Relaxed structures: P21/c HfO2(10-1) on Fm-3m AgBr(110)

2 cells of HfO2(10-1) on 3 of AgBr(110), with [101] along [1-1-2]; the film is strained by +4.9% and −3.9% in the plane and +0.2% along its normal. The learned potential PET-MAD placed the film on the substrate, for up to three pairs of terminations. DFT then relaxed up to 6 Å on each side of the interface, with the rest of the substrate held and the rest of the film rigid, and the same atoms of each slab alone.

The strained slab of P21/c HfO2(10-1) alone (40 Hf and 80 O atoms), relaxed in r2SCAN+rVV10:
120
Lattice="4.0586 5.7397 0 -8.1172 5.7397 0 0 0 33.6" pbc="T T F"
O 1.348 5.785 6.969
O -2.711 8.655 6.968
Hf 0.703 4.032 7.821
Hf -3.356 6.902 7.821
O -1.421 2.887 7.852
O -5.48 5.757 7.852
O 0.843 1.955 7.969
O -3.215 4.825 7.969
Hf 2.744 6.633 8.152
Hf -1.314 9.502 8.152
O 2.52 4.397 8.578
O -1.539 7.267 8.578
O -0.308 4.864 9.222
O -4.367 7.734 9.222
Hf -2.229 3.809 9.479
Hf -6.288 6.678 9.479
O 1.513 7.058 9.719
O -2.545 9.928 9.719
O -0.16 0.366 9.936
O -4.218 3.235 9.936
Hf -0.524 6.713 10.192
Hf -4.583 9.583 10.192
O 1.746 2.732 10.594
O -2.313 5.602 10.594
O -1.072 3.049 11.063
O -5.13 5.919 11.063
Hf 2.556 6.781 11.598
Hf -1.503 9.651 11.598
O 0.467 5.624 11.793
O -3.592 8.493 11.793
O 2.796 4.703 11.944
O -1.262 7.573 11.945
Hf 0.655 3.536 12.081
Hf -3.403 6.406 12.081
O 0.178 1.509 12.643
O -3.881 4.379 12.643
O -2.585 1.901 13.045
O -6.643 4.771 13.045
Hf -0.274 6.48 13.576
Hf -4.332 9.35 13.576
O -0.64 4.147 13.752
O -4.699 7.017 13.752
O 1.748 3.15 13.909
O -2.31 6.02 13.909
Hf -2.678 3.683 14.088
Hf -6.737 6.553 14.088
O 3.697 5.393 14.62
O -0.362 8.263 14.62
O 0.929 5.786 15.021
O -3.129 8.656 15.021
Hf 0.415 3.756 15.554
Hf -3.643 6.626 15.554
O -1.66 2.632 15.733
O -5.718 5.502 15.733
O 0.661 1.681 15.887
O -3.397 4.551 15.887
Hf 2.638 6.292 16.063
Hf -1.42 9.162 16.063
O 2.126 4.264 16.599
O -1.933 7.134 16.599
O -0.637 4.656 17.001
O -4.695 7.526 17.001
Hf -2.384 3.496 17.532
Hf -6.443 6.365 17.532
O 1.308 6.902 17.707
O -2.751 9.772 17.707
O 3.697 5.905 17.865
O -0.362 8.775 17.865
Hf -0.73 6.438 18.043
Hf -4.788 9.308 18.043
O 1.586 2.408 18.576
O -2.472 5.278 18.576
O -1.181 2.801 18.977
O -5.24 5.671 18.977
Hf 2.363 6.511 19.51
Hf -1.695 9.381 19.51
O 0.288 5.387 19.689
O -3.77 8.257 19.689
O 2.609 4.436 19.843
O -1.449 7.306 19.843
Hf 0.528 3.308 20.019
Hf -3.531 6.178 20.019
O 0.016 1.279 20.554
O -4.043 4.149 20.554
O 1.311 7.411 20.957
O -2.747 10.281 20.957
Hf -0.44 6.285 21.519
Hf -4.499 9.155 21.519
O -0.822 3.886 21.656
O -4.88 6.756 21.656
O 1.584 2.902 21.804
O -2.474 5.772 21.804
Hf -2.863 3.421 22.004
Hf -6.921 6.291 22.004
O 3.504 5.214 22.538
O -0.555 8.084 22.538
O 0.672 5.528 23.022
O -3.387 8.398 23.022
Hf 0.233 3.469 23.411
Hf -3.826 6.339 23.411
O -1.774 2.376 23.658
O -5.833 5.246 23.658
O 0.606 1.438 23.876
O -3.453 4.308 23.876
Hf 2.403 6.057 24.119
Hf -1.656 8.926 24.119
O 2.048 3.895 24.391
O -2.01 6.765 24.391
O -0.609 4.214 25.049
O -4.668 7.084 25.049
Hf -2.673 3.264 25.453
Hf -6.732 6.134 25.453
O 1.099 6.697 25.631
O -2.96 9.567 25.631
O 3.519 5.656 25.759
Hf -0.89 6.047 25.771
O -0.54 8.526 25.759
Hf -4.948 8.917 25.771
O -2.316 4.871 26.644
O -6.375 7.741 26.644
